Relaxed structures from a DFT study of the threading screw (c-type) dislocation in ZnO (P63mc)

They can include metastable forms and reference structures, such as a clean host or a free molecule. Learned potentials proposed many of the starting structures, and made any amorphous part.

A clean dipole's atoms and cell (336 O and 336 Zn atoms), relaxed in r2SCAN:
672
Lattice="17.7143 -19.567 2.6031 20.9673 19.567 -2.603 0 0 10.4225" pbc="T T T"
O 27.648 12.123 -1.485
O 18.047 12.106 -1.395
O 16.454 14.872 -1.387
O 21.233 12.127 -1.262
O 24.445 12.129 -1.292
O 19.616 14.961 -1.157
Zn 14.754 10.24 -1.063
O 22.836 14.951 -1.099
Zn 16.396 7.48 -0.853
Zn 27.699 10.241 -0.908
Zn 16.377 12.986 -0.854
Zn 26.092 7.433 -0.773
Zn 18.004 10.237 -0.789
O 21.216 17.765 -0.834
Zn 19.614 7.438 -0.665
Zn 21.229 10.246 -0.673
Zn 24.466 10.245 -0.712
Zn 26.088 13.043 -0.7
Zn 17.994 4.652 -0.576
Zn 22.856 7.442 -0.638
Zn 22.844 13.045 -0.592
Zn 19.605 13.055 -0.645
Zn 24.497 4.639 -0.531
Zn 21.239 4.653 -0.475
Zn 17.962 15.848 -0.548
Zn 21.216 15.838 -0.401
Zn 19.631 1.879 -0.231
Zn 22.879 1.873 -0.22
O 5.121 4.649 -0.107
O 32.286 1.887 0.009
Zn 24.446 -0.893 0.132
Zn 1.861 0.902 0.097
Zn 5.106 0.891 0.099
Zn 37.284 0.896 0.138
O 8.3 4.771 0.09
Zn 14.602 -0.887 0.19
Zn 8.307 0.847 0.195
Zn 33.941 0.889 0.248
O 9.765 2.124 0.178
O 34.026 4.656 0.228
Zn 27.648 -0.847 0.254
O 9.991 7.455 0.423
Zn 16.349 -3.662 0.524
Zn 6.722 3.665 0.504
O 11.455 -4.641 0.622
Zn 26.058 -3.664 0.557
O 11.646 4.643 0.609
O 11.597 10.257 0.569
O 30.98 -4.647 0.693
O 30.802 4.648 0.708
Zn 30.873 -1.544 0.825
Zn 11.538 1.541 0.758
O 13.215 7.464 0.79
Zn 27.607 -6.575 0.949
Zn 13.132 -3.586 0.863
Zn 32.478 3.587 0.937
Zn 9.826 3.921 0.93
Zn 8.279 6.576 0.86
O 29.24 7.449 0.922
O 14.811 10.274 0.919
Zn 29.158 -3.922 1.004
O 8.278 -4.613 1.095
O 13.445 1.992 1.087
O 14.836 4.695 1.142
O 16.428 7.469 1.126
O 27.631 10.245 1.07
O 16.4 13.109 1.121
Zn 11.566 -6.495 1.247
O 32.781 -1.993 1.153
O 9.955 -1.713 1.205
O 27.626 4.616 1.171
Zn 11.539 6.523 1.222
O 26.03 7.438 1.204
O 18.021 10.282 1.188
Zn 30.868 -6.52 1.327
O 29.298 1.716 1.275
O 19.615 7.439 1.313
O 22.827 7.443 1.342
O 21.221 10.27 1.305
O 24.429 10.271 1.266
O 19.614 13.104 1.334
O 26.036 13.091 1.281
Zn 9.95 -9.321 1.386
O 5.096 -4.615 1.408
O 17.997 4.609 1.404
Zn 30.918 6.494 1.355
Zn 13.139 9.337 1.388
O 22.823 13.087 1.386
O 17.989 15.925 1.43
Zn 9.972 -3.691 1.513
O 21.218 4.617 1.506
O 24.442 4.616 1.452
Zn 29.303 9.313 1.543
Zn 8.348 -6.511 1.619
O 6.707 -1.811 1.584
O 26.052 1.813 1.635
Zn 29.319 3.692 1.59
Zn 14.735 12.138 1.551
O 21.209 15.895 1.577
Zn 32.483 -3.823 1.736
O 3.49 -1.809 1.744
O 35.693 -1.766 1.718
O 16.357 1.768 1.668
Zn 13.149 3.826 1.66
Zn 27.696 6.509 1.714
Zn 14.756 6.586 1.658
Zn 16.367 9.349 1.707
O 19.596 1.805 1.751
O 22.836 1.809 1.762
Zn 26.063 9.309 1.807
Zn 17.97 12.143 1.836
Zn 27.663 12.082 1.754
Zn 16.309 14.963 1.806
Zn 17.975 6.518 1.906
Zn 19.595 9.323 1.894
Zn 22.833 9.324 1.932
Zn 24.448 12.122 1.938
Zn 6.755 -3.742 2.008
Zn 16.338 3.722 1.999
Zn 21.217 6.524 2.013
Zn 24.457 6.521 1.958
Zn 21.204 12.126 1.968
O 17.93 -0.994 2.088
O 21.206 -0.981 2.081
O 24.469 -0.984 2.12
O 1.862 0.982 2.081
O 5.128 0.984 2.087
O 37.27 0.997 2.123
Zn 26.096 3.742 2.066
Zn 19.563 14.933 2.077
Zn 22.821 14.912 2.131
Zn 3.5 -3.735 2.175
O 14.567 -1.05 2.224
O 8.353 1.012 2.197
Zn 19.588 3.733 2.182
Zn 22.84 3.733 2.197
O 27.691 -1.009 2.255
Zn 8.259 -0.925 2.28
Zn 11.06 -0.643 2.264
Zn 30.401 0.643 2.332
Zn 27.601 0.929 2.34
Zn 14.637 0.958 2.29
O 33.908 1.051 2.282
O 19.579 -14.917 2.439
O 19.58 -3.753 2.369
O 22.834 -3.752 2.391
Zn 5.117 -0.958 2.444
Zn 33.974 -0.956 2.351
Zn 21.181 17.695 2.388
O 16.31 -14.919 2.531
O 16.326 -3.754 2.502
O 26.085 -3.753 2.548
Zn 1.875 -0.949 2.491
Zn 37.307 -0.943 2.493
Zn 17.966 0.946 2.458
Zn 21.214 0.949 2.492
Zn 24.457 0.956 2.478
O 6.749 3.755 2.495
O 17.958 -12.134 2.631
O 21.206 -12.123 2.602
O 19.585 -9.328 2.64
O 17.967 -6.53 2.611
O 21.205 -6.529 2.558
O 24.423 -12.083 2.725
O 22.819 -9.31 2.675
O 24.455 -6.535 2.659
O 11.544 1.119 2.702
O 14.715 -12.115 2.819
O 16.351 -9.339 2.757
O 14.726 -6.572 2.818
Zn 19.572 -1.83 2.802
Zn 22.828 -1.828 2.824
O 30.878 -1.121 2.767
Zn 3.492 1.826 2.806
O 8.348 6.565 2.837
O 26.071 -9.338 2.865
O 27.678 -6.562 2.926
O 13.08 -3.797 2.851
Zn 16.298 -1.807 2.855
Zn 6.714 1.824 2.917
Zn 35.642 1.808 2.904
O 9.95 3.848 2.882
O 32.429 3.799 2.926
Zn 17.961 -15.884 3.012
Zn 21.2 -15.889 2.995
O 13.101 -9.318 3.02
O 29.281 -3.848 2.956
Zn 26.05 -1.822 2.965
O 9.99 9.316 3.022
O 11.468 -12.114 3.129
Zn 17.977 -4.623 3.123
Zn 21.202 -4.625 3.066
Zn 5.097 4.631 3.113
Zn 14.727 -15.904 3.182
Zn 19.59 -13.087 3.184
Zn 22.807 -13.086 3.233
Zn 19.596 -7.446 3.229
O 11.491 -6.506 3.228
Zn 24.429 -4.627 3.154
Zn 9.818 1.918 3.223
O 11.602 6.493 3.204
Zn 16.363 -13.091 3.288
Zn 17.991 -10.279 3.302
Zn 21.201 -10.265 3.266
Zn 22.808 -7.43 3.26
O 30.927 -6.493 3.31
Zn 14.778 -4.673 3.32
Zn 29.152 -1.917 3.288
O 30.847 6.509 3.336
Zn 24.399 -10.236 3.39
O 9.882 -9.31 3.365
Zn 16.394 -7.462 3.352
Zn 26.009 -7.461 3.449
Zn 13.197 -1.934 3.413
Zn 8.252 4.68 3.396
Zn 34.128 4.669 3.394
O 13.207 9.291 3.368
Zn 13.143 -13.075 3.537
Zn 14.768 -10.26 3.488
Zn 27.581 -4.673 3.468
O 9.765 -3.837 3.483
Zn 32.542 1.934 3.479
O 29.246 9.315 3.523
O 14.817 12.109 3.528
Zn 27.642 -10.242 3.646
Zn 13.167 -7.451 3.649
O 8.248 -6.547 3.599
O 13.144 3.585 3.629
O 29.12 3.838 3.561
O 14.791 6.458 3.632
Zn 9.925 7.446 3.641
O 32.473 -3.583 3.705
O 27.607 6.551 3.695
O 16.411 9.286 3.683
O 27.63 12.11 3.733
Zn 11.552 -10.265 3.798
Zn 29.248 -7.432 3.756
Zn 11.545 -4.621 3.82
O 26.021 9.324 3.786
Zn 11.54 10.259 3.804
O 18.022 12.116 3.812
O 16.431 14.948 3.778
Zn 30.805 -4.632 3.945
Zn 11.476 4.639 3.862
Zn 30.898 4.618 3.907
O 18.004 6.464 3.885
O 24.424 6.479 3.939
O 19.62 9.292 3.871
O 22.828 9.305 3.911
O 21.225 12.126 3.948
O 24.437 12.144 3.917
Zn 9.95 -7.455 4.015
O 6.675 -3.649 3.998
O 11.347 -1.38 3.975
O 30.696 1.373 4.044
O 16.376 3.645 3.977
O 21.218 6.481 3.991
Zn 13.124 7.44 4.037
O 26.029 3.649 4.056
Zn 29.306 7.447 4.136
Zn 14.75 10.245 4.15
O 19.613 14.949 4.06
O 22.838 14.955 4.112
O 3.46 -3.674 4.155
O 19.596 3.675 4.16
O 22.814 3.674 4.177
O 8.176 -0.794 4.261
O 14.619 0.84 4.29
O 27.526 0.793 4.322
Zn 12.781 1.726 4.346
Zn 14.692 4.61 4.334
Zn 27.686 10.23 4.311
Zn 16.36 13.055 4.321
Zn 8.271 -4.762 4.376
Zn 9.556 -2.143 4.354
Zn 32.111 -1.722 4.415
O 5.054 -0.879 4.423
O 33.949 -0.834 4.351
O 17.942 0.889 4.435
Zn 28.904 2.139 4.422
Zn 16.351 7.433 4.354
Zn 26.044 7.478 4.445
Zn 17.978 10.241 4.411
O 21.221 17.759 4.37
O 1.841 -0.891 4.47
O 37.273 -0.884 4.47
O 21.191 0.892 4.471
O 24.404 0.876 4.458
Zn 27.621 4.758 4.453
Zn 19.586 7.439 4.541
Zn 21.212 10.245 4.537
Zn 24.445 10.264 4.501
Zn 26.081 13.055 4.512
Zn 5.097 -4.654 4.634
Zn 17.943 4.639 4.637
Zn 22.829 7.45 4.575
Zn 19.593 13.043 4.564
Zn 22.833 13.05 4.62
Zn 21.202 4.656 4.735
Zn 24.444 4.652 4.679
Zn 17.96 15.825 4.674
O 16.356 -1.875 4.843
O 19.603 -1.874 4.783
O 22.867 -1.877 4.806
Zn 35.583 -1.849 4.848
O 3.519 1.873 4.788
Zn 16.248 1.855 4.798
Zn 21.215 15.835 4.805
Zn 6.671 -1.872 4.905
O 26.161 -1.866 4.95
O 6.815 1.861 4.902
O 35.691 1.881 4.893
O 17.956 -15.809 4.993
O 21.211 -15.817 4.975
O 21.227 -4.649 5.046
Zn 3.461 -1.879 4.98
Zn 19.559 1.875 4.972
Zn 22.806 1.878 4.999
Zn 26.016 1.87 4.957
O 17.971 -4.647 5.102
O 24.496 -4.648 5.138
O 5.151 4.641 5.097
O 14.703 -15.812 5.161
O 19.596 -13.037 5.162
O 22.834 -13.031 5.214
O 21.219 -10.237 5.246
O 19.6 -7.443 5.209
O 22.848 -7.431 5.239
O 29.487 -1.888 5.219
O 10.143 1.881 5.154
O 16.345 -13.036 5.267
O 17.986 -10.257 5.28
O 16.383 -7.482 5.329
O 14.792 -4.769 5.3
Zn 17.986 -0.889 5.31
Zn 21.23 -0.9 5.308
Zn 24.489 -0.895 5.349
Zn 1.887 0.901 5.309
Zn 5.147 0.892 5.316
Zn 37.327 0.895 5.343
Zn 17.951 -17.734 5.423
O 24.453 -10.225 5.366
O 26.092 -7.452 5.425
O 27.748 -4.657 5.438
O 13.327 -2.121 5.388
Zn 14.785 -0.844 5.406
Zn 8.49 0.886 5.4
O 8.408 4.649 5.365
O 34.135 4.781 5.375
O 13.11 -12.996 5.512
O 14.733 -10.229 5.467
Zn 27.833 -0.89 5.46
Zn 34.125 0.85 5.466
O 32.67 2.134 5.455
O 13.101 -7.452 5.632
Zn 19.606 -3.676 5.602
Zn 22.845 -3.682 5.62
O 10.005 7.443 5.621
Zn 19.589 -14.941 5.67
O 29.339 -7.459 5.736
Zn 16.37 -3.662 5.714
Zn 6.743 3.661 5.735
Zn 16.359 -14.945 5.768
Zn 21.203 -12.118 5.834
O 11.494 -10.252 5.779
Zn 17.998 -6.479 5.837
Zn 21.215 -6.478 5.792
O 11.446 -4.638 5.818
Zn 26.079 -3.664 5.789
O 11.635 4.64 5.835
O 11.599 10.246 5.783
Zn 17.991 -12.138 5.865
Zn 19.602 -9.301 5.872
Zn 22.811 -9.285 5.912
Zn 24.444 -6.475 5.895
O 30.971 -4.65 5.918
O 30.792 4.653 5.906
Zn 14.782 -12.113 6.039
Zn 24.398 -12.097 5.971
Zn 16.404 -9.332 5.991
O 9.878 -7.455 5.998
Zn 11.554 -1.539 5.968
Zn 30.901 1.546 6.037
O 13.203 7.439 6.014
Zn 26.039 -9.306 6.097
Zn 14.814 -6.575 6.069
Zn 27.665 -6.494 6.145
Zn 13.267 -3.918 6.14
Zn 29.295 -3.588 6.148
Zn 9.959 3.585 6.075
Zn 8.333 6.493 6.055
O 29.231 7.478 6.12
O 14.811 10.248 6.128
Zn 13.165 -9.323 6.249
Zn 32.614 3.926 6.217
O 9.646 -1.989 6.298
O 14.813 4.611 6.307
O 16.412 7.435 6.331
O 27.645 10.289 6.29
O 16.451 13.014 6.301
Zn 11.559 -12.129 6.371
Zn 11.554 -6.519 6.43
O 8.256 -4.689 6.351
O 13.137 1.713 6.417
O 28.993 1.997 6.365
O 27.606 4.701 6.429
O 26.019 7.476 6.424
O 18.031 10.235 6.389
O 32.475 -1.716 6.486
Zn 11.524 6.494 6.459
Zn 30.905 6.526 6.541
O 19.621 7.426 6.521
O 21.229 10.264 6.517
O 24.432 10.286 6.479
O 19.631 13.087 6.545
O 26.054 13.108 6.492
Zn 9.953 -9.328 6.594
Zn 30.855 -6.496 6.565
O 5.094 -4.603 6.614
O 17.997 4.612 6.62
O 22.831 7.441 6.554
Zn 13.14 9.315 6.597
O 22.838 13.091 6.598
Zn 13.119 3.69 6.725
O 21.226 4.613 6.716
O 24.445 4.612 6.659
Zn 14.753 12.115 6.743
O 18.029 15.918 6.663
Zn 32.454 -3.693 6.801
O 35.72 -1.812 6.845
O 16.385 1.811 6.796
Zn 14.743 6.509 6.831
Zn 29.31 9.339 6.756
O 21.242 15.895 6.784
Zn 8.337 -6.58 6.867
Zn 9.944 -3.822 6.87
O 6.734 -1.765 6.878
O 26.081 1.769 6.93
Zn 29.29 3.827 6.949
Zn 16.366 9.317 6.907
O 3.495 -1.802 6.962
O 19.603 1.809 6.955
O 22.845 1.804 6.981
Zn 27.685 6.587 6.963
Zn 26.073 9.349 7.026
Zn 18.012 12.082 7.049
Zn 17.974 6.521 7.115
Zn 19.611 9.305 7.105
Zn 22.845 9.322 7.143
Zn 16.438 14.807 7.06
Zn 6.753 -3.719 7.209
Zn 16.337 3.742 7.22
Zn 21.223 6.518 7.224
Zn 24.462 6.519 7.171
Zn 21.228 12.119 7.181
Zn 24.47 12.137 7.15
O 17.966 -0.983 7.298
O 21.232 -0.981 7.292
O 24.504 -0.996 7.333
O 1.884 0.982 7.292
O 5.16 0.996 7.3
O 37.303 0.986 7.332
Zn 26.099 3.722 7.267
Zn 19.613 14.913 7.285
Zn 22.855 14.915 7.343
O 17.97 -17.687 7.405
Zn 3.501 -3.73 7.392
O 14.74 -1.011 7.407
O 8.524 1.051 7.435
Zn 19.594 3.735 7.387
Zn 22.847 3.73 7.414
Zn 8.454 -0.956 7.502
O 27.866 -1.05 7.493
Zn 31.372 -0.642 7.543
Zn 12.031 0.644 7.476
Zn 14.833 0.926 7.492
O 34.081 1.011 7.467
O 22.852 -3.758 7.6
O 19.6 -3.749 7.583
Zn 34.172 -0.927 7.551
Zn 27.799 0.958 7.562
Zn 21.252 17.69 7.607
O 16.341 -14.912 7.749
O 19.6 -14.918 7.651
O 16.345 -3.752 7.705
Zn 37.315 -0.955 7.689
Zn 1.876 -0.948 7.703
Zn 5.125 -0.944 7.669
Zn 21.218 0.95 7.703
Zn 24.467 0.943 7.705
Zn 17.976 0.958 7.655
O 6.764 3.754 7.714
O 17.977 -12.13 7.844
O 21.225 -12.129 7.814
O 17.98 -6.53 7.818
O 21.218 -6.534 7.77
O 26.104 -3.755 7.768
O 24.465 -12.128 7.947
O 19.598 -9.33 7.852
O 22.837 -9.325 7.889
O 24.464 -6.534 7.874
O 11.548 -1.119 7.913
O 14.756 -12.069 8.018
O 16.37 -9.324 7.968
O 14.748 -6.56 8.046
Zn 19.602 -1.826 8.018
Zn 22.856 -1.834 8.03
O 30.894 1.122 7.979
Zn 3.517 1.831 8.014
O 8.362 6.569 8.031
O 26.079 -9.345 8.073
O 27.697 -6.574 8.119
O 13.143 -3.846 8.092
O 29.345 -3.799 8.137
Zn 16.379 -1.822 8.128
Zn 26.132 -1.808 8.115
Zn 6.793 1.807 8.066
O 10.01 3.796 8.063
Zn 17.983 -15.885 8.226
Zn 21.222 -15.889 8.204
O 13.107 -9.306 8.23
Zn 35.722 1.825 8.176
O 32.491 3.85 8.169
O 9.984 9.312 8.234
Zn 17.998 -4.626 8.323
Zn 21.221 -4.629 8.277
Zn 5.112 4.62 8.335
Zn 14.747 -15.9 8.373
Zn 19.605 -13.088 8.396
Zn 22.824 -13.096 8.448
O 11.482 -12.097 8.355
Zn 19.607 -7.448 8.44
O 11.491 -6.488 8.413
Zn 24.448 -4.624 8.375
Zn 13.275 -1.916 8.434
O 11.599 6.504 8.44
Zn 16.377 -13.083 8.494
Zn 18.003 -10.277 8.517
Zn 21.213 -10.27 8.478
Zn 22.822 -7.441 8.47
O 30.927 -6.51 8.546
Zn 32.621 1.919 8.5
Zn 8.313 4.67 8.532
O 30.845 6.498 8.523
Zn 24.42 -10.267 8.594
O 9.886 -9.281 8.575
Zn 16.416 -7.457 8.578
Zn 26.026 -7.461 8.646
Zn 14.841 -4.675 8.606
Zn 27.646 -4.671 8.604
Zn 9.895 1.934 8.625
O 13.208 9.304 8.577
Zn 14.785 -10.227 8.705
Zn 29.231 -1.934 8.69
O 13.325 3.836 8.695
Zn 34.191 4.677 8.68
O 29.251 9.3 8.734
O 14.829 12.101 8.726
Zn 13.197 -12.988 8.766
Zn 13.168 -7.436 8.85
O 8.302 -6.452 8.842
O 32.654 -3.839 8.771
O 9.949 -3.581 8.839
O 14.842 6.545 8.812
Zn 27.644 -10.26 8.855
O 29.3 3.586 8.917
O 27.66 6.463 8.937
Zn 9.922 7.444 8.862
O 16.431 9.317 8.888
Zn 11.554 -10.239 9.012
Zn 29.248 -7.444 8.976
Zn 11.545 4.619 9.033
O 26.045 9.296 9.003
Zn 11.535 10.248 9.012
Zn 11.617 -4.634 9.072
Zn 30.876 -4.62 9.117
O 18.025 6.475 9.097
O 24.448 6.468 9.149
O 19.638 9.288 9.085
O 22.841 9.299 9.122
Zn 9.97 -7.431 9.248
O 6.716 -3.642 9.187
O 11.744 1.378 9.187
O 16.416 3.648 9.21
O 26.07 3.646 9.245
Zn 30.967 4.636 9.158
O 21.239 6.478 9.203
Zn 13.14 7.449 9.229
O 31.078 -1.375 9.254
O 3.495 -3.672 9.371
O 19.633 3.674 9.367
O 22.852 3.673 9.392
Zn 29.324 7.436 9.368
Zn 8.4 -4.605 9.544
O 8.473 -0.836 9.501
O 34.247 -0.793 9.532
O 14.915 0.793 9.473
Zn 6.74 -7.425 9.563
Zn 32.869 -2.141 9.632
Zn 10.312 -1.723 9.557
O 5.149 -0.887 9.646
O 27.823 0.837 9.562
O 18.038 0.879 9.635
Zn 29.662 1.725 9.627
Zn 13.535 2.141 9.566
Zn 27.75 4.609 9.621
Zn 14.82 4.76 9.589
O 1.9 -0.89 9.682
O 37.368 -0.875 9.669
O 21.252 0.892 9.682
O 24.501 0.886 9.681
Zn 5.149 -4.634 9.847
Zn 6.844 -1.852 10.009
O 19.573 -1.873 9.999
O 22.835 -1.879 10.013
O 3.489 1.876 9.996
O 16.277 -1.862 10.112
O 26.081 -1.879 10.104
O 6.736 1.877 10.055
Zn 16.42 1.872 10.117
Zn 26.19 1.852 10.06
O 17.969 -15.812 10.207
O 21.221 -15.812 10.184
Zn 3.533 -1.872 10.183
Zn 35.757 -1.87 10.168
O 35.612 1.866 10.162
O 17.94 -4.641 10.307
O 21.206 -4.649 10.257
O 14.719 -15.811 10.363
O 19.592 -13.032 10.375
O 22.831 -13.041 10.426
O 19.58 -7.438 10.42
O 22.828 -7.437 10.448
O 24.464 -4.654 10.356
O 12.948 -1.882 10.365
O 16.346 -13.027 10.476
O 17.969 -10.24 10.495
O 21.208 -10.238 10.457
Zn 17.945 -0.892 10.527
Zn 21.205 -0.9 10.52
Zn 17.977 -17.737 10.639
O 24.436 -10.243 10.57
O 26.048 -7.495 10.624
O 16.341 -7.438 10.554
O 27.637 -4.777 10.584
O 14.683 -4.649 10.576
O 13.126 -13 10.742
O 14.728 -10.22 10.683
O 29.102 -2.13 10.666
O 13.085 -7.443 10.83
Zn 19.584 -3.678 10.811
Zn 22.822 -3.681 10.833
Zn 19.6 -14.937 10.881
Zn 16.376 -14.935 10.969
Zn 21.205 -12.12 11.046
O 11.492 -10.248 10.99
O 29.322 -7.462 10.96
Zn 21.201 -6.479 11.001
Zn 17.991 -12.124 11.075
Zn 19.595 -9.297 11.084
Zn 22.805 -9.291 11.118
Zn 17.983 -6.471 11.056
Zn 24.427 -6.483 11.1
Zn 24.404 -12.117 11.169
Zn 16.388 -9.298 11.204
O 9.887 -7.445 11.224
Zn 14.794 -12.097 11.265
Zn 26.018 -9.339 11.308
Zn 14.757 -6.493 11.266
Zn 13.16 -9.306 11.463
Zn 11.556 -12.127 11.571
O 17.939 -17.689 12.621
